Relaxed crystal structures

ZrCu7Al5 (Imm2), relaxed in r2SCAN:
{"group": "Imm2", "cell": {"a": 4.891, "b": 8.462, "c": 8.51}, "sites": [["Zr", "2a", 0, 0, 0], ["Cu", "2b", 0, 0.5, 0.2908], ["Cu", "4d", 0, 0.2762, 0.5024], ["Cu", "8e", 0.2495, 0.2519, 0.7552], ["Al", "2a", 0, 0, 0.3507], ["Al", "2a", 0, 0, 0.6611], ["Al", "2b", 0, 0.5, 0.6994], ["Al", "4d", 0, 0.3434, 0.0088]]}

MgCu7Al5 (Imm2), relaxed in r2SCAN:
{"group": "Imm2", "cell": {"a": 4.897, "b": 8.457, "c": 8.541}, "sites": [["Mg", "2a", 0, 0, 0], ["Cu", "2b", 0, 0.5, 0.2963], ["Cu", "4d", 0, 0.273, 0.5118], ["Cu", "8e", 0.2489, 0.2522, 0.7644], ["Al", "2a", 0, 0, 0.3609], ["Al", "2a", 0, 0, 0.6668], ["Al", "2b", 0, 0.5, 0.7078], ["Al", "4d", 0, 0.3453, 0.0184]]}

SrCu5Al7 (Imm2), relaxed in r2SCAN:
{"group": "Imm2", "cell": {"a": 5.106, "b": 8.818, "c": 8.751}, "sites": [["Sr", "2a", 0, 0, 0], ["Cu", "2b", 0, 0.5, 0.2714], ["Cu", "8e", 0.2487, 0.2519, 0.7516], ["Al", "2a", 0, 0, 0.3533], ["Al", "2a", 0, 0, 0.6538], ["Al", "2b", 0, 0.5, 0.7334], ["Al", "4d", 0, 0.282, 0.4967], ["Al", "4d", 0, 0.3509, 0.0119]]}

SrCu2Al3 (Cmcm), relaxed in r2SCAN:
{"group": "Cmcm", "cell": {"a": 10.52, "b": 8.108, "c": 5.146}, "sites": [["Sr", "4c", 0, 0.1599, 0.25], ["Cu", "8e", 0.2983, 0, 0], ["Al", "4c", 0, 0.5696, 0.25], ["Al", "8g", 0.1978, 0.7732, 0.25]]}

SrCu2Al3 (P6/mmm), relaxed in r2SCAN:
{"group": "P6/mmm", "cell": {"a": 5.505, "c": 4.094}, "sites": [["Sr", "1a", 0, 0, 0], ["Cu", "2c", "1/3", "2/3", 0], ["Al", "3g", 0.5, 0, 0.5]]}

NaCu2Al3 (P6/mmm), relaxed in r2SCAN:
{"group": "P6/mmm", "cell": {"a": 5.366, "c": 4.032}, "sites": [["Na", "1a", 0, 0, 0], ["Cu", "2c", "1/3", "2/3", 0], ["Al", "3g", 0.5, 0, 0.5]]}

CeCu4Al2 (Pnma), relaxed in r2SCAN:
{"group": "Pnma", "cell": {"a": 8.091, "b": 5.083, "c": 10.492}, "sites": [["Ce", "4c", 0.2556, 0.25, 0.5544], ["Cu", "8d", 0.0694, 0.509, 0.3089], ["Al", "4c", 0.1435, 0.25, 0.8586], ["Al", "4c", 0.3197, 0.25, 0.2466], ["Cu", "4c", 0.0668, 0.25, 0.0959], ["Cu", "4c", 0.4072, 0.25, 0.017]]}
